Relaxed structures from a DFT study of ZrI4 adsorbed on bare Cu(111)

They can include metastable forms and reference structures, such as a clean host or a free molecule. Learned potentials proposed many of the starting structures, and made any amorphous part.

A slab (64 Cu, 4 I and 1 Zr atoms), relaxed in r2SCAN+rVV10 with the first 32 atoms held:
69
Lattice="10.07 0 0 -5.035 8.7209 0 0 0 27" pbc="T T F"
Cu 0 1.454 5
Cu 2.518 1.454 5
Cu 5.035 1.454 5
Cu 7.553 1.454 5
Cu -1.259 3.634 5
Cu 1.259 3.634 5
Cu 3.776 3.634 5
Cu 6.294 3.634 5
Cu -2.518 5.814 5
Cu 0 5.814 5
Cu 2.518 5.814 5
Cu 5.035 5.814 5
Cu -3.776 7.994 5
Cu -1.259 7.994 5
Cu 1.259 7.994 5
Cu 3.776 7.994 5
Cu 1.259 0.727 7.056
Cu 3.776 0.727 7.056
Cu 6.294 0.727 7.056
Cu 8.811 0.727 7.056
Cu 0 2.907 7.056
Cu 2.518 2.907 7.056
Cu 5.035 2.907 7.056
Cu 7.553 2.907 7.056
Cu -1.259 5.087 7.056
Cu 1.259 5.087 7.056
Cu 3.776 5.087 7.056
Cu 6.294 5.087 7.056
Cu -2.518 7.267 7.056
Cu 0 7.267 7.056
Cu 2.518 7.267 7.056
Cu 5.035 7.267 7.056
Cu 6.228 2.22 9.048
Cu 2.479 8.698 9.048
Cu 2.486 0.021 9.101
Cu 5.02 0.025 9.145
Cu 10.033 0.027 9.108
Cu -1.255 2.222 9.076
Cu 1.216 2.189 9.121
Cu 3.741 2.194 9.108
Cu -0.042 4.382 9.108
Cu 2.486 4.378 9.108
Cu 4.998 4.372 9.114
Cu 7.526 4.375 9.105
Cu -1.294 6.553 9.107
Cu 1.221 6.564 9.109
Cu 3.736 6.558 9.102
Cu 6.266 6.554 9.108
Cu 7.495 1.47 10.896
Cu 2.46 1.47 11.122
Cu 1.213 3.662 11.116
Cu 6.248 3.666 11.139
Cu -0.049 5.841 11.109
Cu 2.471 5.829 11.146
Cu 4.982 5.847 11.113
Cu -3.819 8.009 11.138
Cu -1.317 8.016 11.115
Cu 3.724 8.016 11.125
Cu -0.058 1.469 11.238
Cu 4.987 1.496 11.197
Cu -1.306 3.654 11.193
Cu 3.719 3.672 11.167
Cu -2.567 5.854 11.163
Cu 1.225 8.021 11.231
Zr 7.261 1.468 13.295
I -2.217 4.312 13.698
I 4.456 2.187 13.76
I 1.487 7.446 13.85
I -0.068 0.867 13.912

A slab (64 Cu, 4 I and 1 Zr atoms), relaxed in rev-vdW-DF2 with the first 32 atoms held:
69
Lattice="10.204 0 0 -5.102 8.8369 0 0 0 27.3591" pbc="T T F"
Cu 0 1.473 5.066
Cu 2.551 1.473 5.066
Cu 5.102 1.473 5.066
Cu 7.653 1.473 5.066
Cu -1.276 3.682 5.066
Cu 1.276 3.682 5.066
Cu 3.826 3.682 5.066
Cu 6.378 3.682 5.066
Cu -2.551 5.891 5.066
Cu 0 5.891 5.066
Cu 2.551 5.891 5.066
Cu 5.102 5.891 5.066
Cu -3.826 8.1 5.066
Cu -1.276 8.1 5.066
Cu 1.276 8.1 5.066
Cu 3.826 8.1 5.066
Cu 1.276 0.737 7.15
Cu 3.826 0.737 7.15
Cu 6.378 0.737 7.15
Cu 8.928 0.737 7.15
Cu 0 2.946 7.15
Cu 2.551 2.946 7.15
Cu 5.102 2.946 7.15
Cu 7.653 2.946 7.15
Cu -1.276 5.155 7.15
Cu 1.276 5.155 7.15
Cu 3.826 5.155 7.15
Cu 6.378 5.155 7.15
Cu -2.551 7.364 7.15
Cu 0 7.364 7.15
Cu 2.552 7.364 7.15
Cu 5.102 7.364 7.15
Cu 0.009 0.044 9.18
Cu 2.515 0.016 9.227
Cu 5.075 0.018 9.224
Cu 7.588 0.037 9.16
Cu 1.232 2.232 9.232
Cu 3.796 2.227 9.217
Cu 6.348 2.223 9.224
Cu -0.028 4.434 9.218
Cu 2.509 4.444 9.232
Cu 5.07 4.441 9.227
Cu 7.621 4.441 9.224
Cu -1.311 6.643 9.224
Cu 3.792 6.598 9.18
Cu 6.344 6.647 9.22
Cu 8.902 2.208 9.26
Cu 1.263 6.651 9.261
Cu 3.778 8.129 11.023
Cu 2.507 1.506 11.27
Cu 5.034 1.512 11.297
Cu 7.597 1.498 11.325
Cu -1.32 3.715 11.275
Cu 1.221 3.713 11.264
Cu 3.776 3.703 11.27
Cu 6.332 3.71 11.253
Cu -2.581 5.908 11.306
Cu -0.051 5.913 11.274
Cu 5.052 5.914 11.31
Cu -3.871 8.132 11.31
Cu -1.323 8.125 11.254
Cu 1.225 8.136 11.326
Cu -0.053 1.486 11.403
Cu 2.513 5.93 11.403
Zr 3.8 8.109 13.452
I 6.31 6.66 13.843
I 6.397 0.719 13.863
I 0.104 1.685 14.114
I 2.408 5.689 14.114

A slab (64 Cu, 4 I and 1 Zr atoms), relaxed in vdW-DF2 with the first 32 atoms held:
69
Lattice="10.6168 0 0 -5.3084 9.1944 0 0 0 28.4661" pbc="T T F"
Cu 0 1.533 5.271
Cu 2.655 1.533 5.271
Cu 5.308 1.533 5.271
Cu 7.963 1.533 5.271
Cu -1.327 3.831 5.271
Cu 1.327 3.831 5.271
Cu 3.981 3.831 5.271
Cu 6.636 3.831 5.271
Cu -2.655 6.13 5.271
Cu 0 6.13 5.271
Cu 2.655 6.13 5.271
Cu 5.308 6.13 5.271
Cu -3.981 8.428 5.271
Cu -1.327 8.428 5.271
Cu 1.327 8.428 5.271
Cu 3.981 8.428 5.271
Cu 1.327 0.766 7.439
Cu 3.981 0.766 7.439
Cu 6.636 0.766 7.439
Cu 9.289 0.766 7.439
Cu 0 3.065 7.439
Cu 2.655 3.065 7.439
Cu 5.308 3.065 7.439
Cu 7.963 3.065 7.439
Cu -1.327 5.363 7.439
Cu 1.327 5.363 7.439
Cu 3.981 5.363 7.439
Cu 6.636 5.363 7.439
Cu -2.655 7.662 7.439
Cu 0 7.662 7.439
Cu 2.655 7.662 7.439
Cu 5.308 7.662 7.439
Cu -0.012 0.037 9.555
Cu 2.623 0.021 9.58
Cu 5.282 0.02 9.577
Cu 7.922 0.028 9.551
Cu 1.285 2.312 9.599
Cu 3.949 2.322 9.572
Cu 6.619 2.307 9.599
Cu 9.264 2.292 9.646
Cu -0.026 4.609 9.579
Cu 2.619 4.627 9.603
Cu 5.28 4.627 9.598
Cu 7.934 4.609 9.581
Cu -1.356 6.911 9.58
Cu 1.314 6.902 9.601
Cu 3.946 6.88 9.584
Cu 6.597 6.907 9.587
Cu 3.946 8.458 11.576
Cu 2.636 1.562 11.724
Cu 5.246 1.557 11.727
Cu 3.945 3.847 11.717
Cu -1.364 3.861 11.722
Cu 1.284 3.858 11.699
Cu 6.603 3.856 11.705
Cu -2.668 6.148 11.731
Cu -0.054 6.144 11.723
Cu -1.362 8.448 11.711
Cu -4.001 8.455 11.695
Cu 1.272 8.456 11.696
Cu -0.023 1.548 11.847
Cu 7.906 1.554 11.825
Cu 5.284 6.146 11.798
Cu 2.606 6.158 11.844
Zr 3.983 8.489 14.141
I 7.163 1.22 14.747
I 0.582 1.45 14.746
I 6.123 6.565 14.725
I 2.083 6.33 14.753

The free adsorbate (4 I and 1 Zr atoms), relaxed in rev-vdW-DF2:
5
pbc="F F F"
Zr 0 0 0
I -1.804 -1.35 -1.468
I 2.374 -0.016 -1.261
I -0.825 2.538 0.324
I 0.255 -1.173 2.405

The free adsorbate (4 I and 1 Zr atoms), relaxed in vdW-DF2:
5
pbc="F F F"
Zr 0 0.001 0
I -1.84 -1.377 -1.498
I 2.422 -0.017 -1.287
I -0.842 2.591 0.33
I 0.26 -1.197 2.454
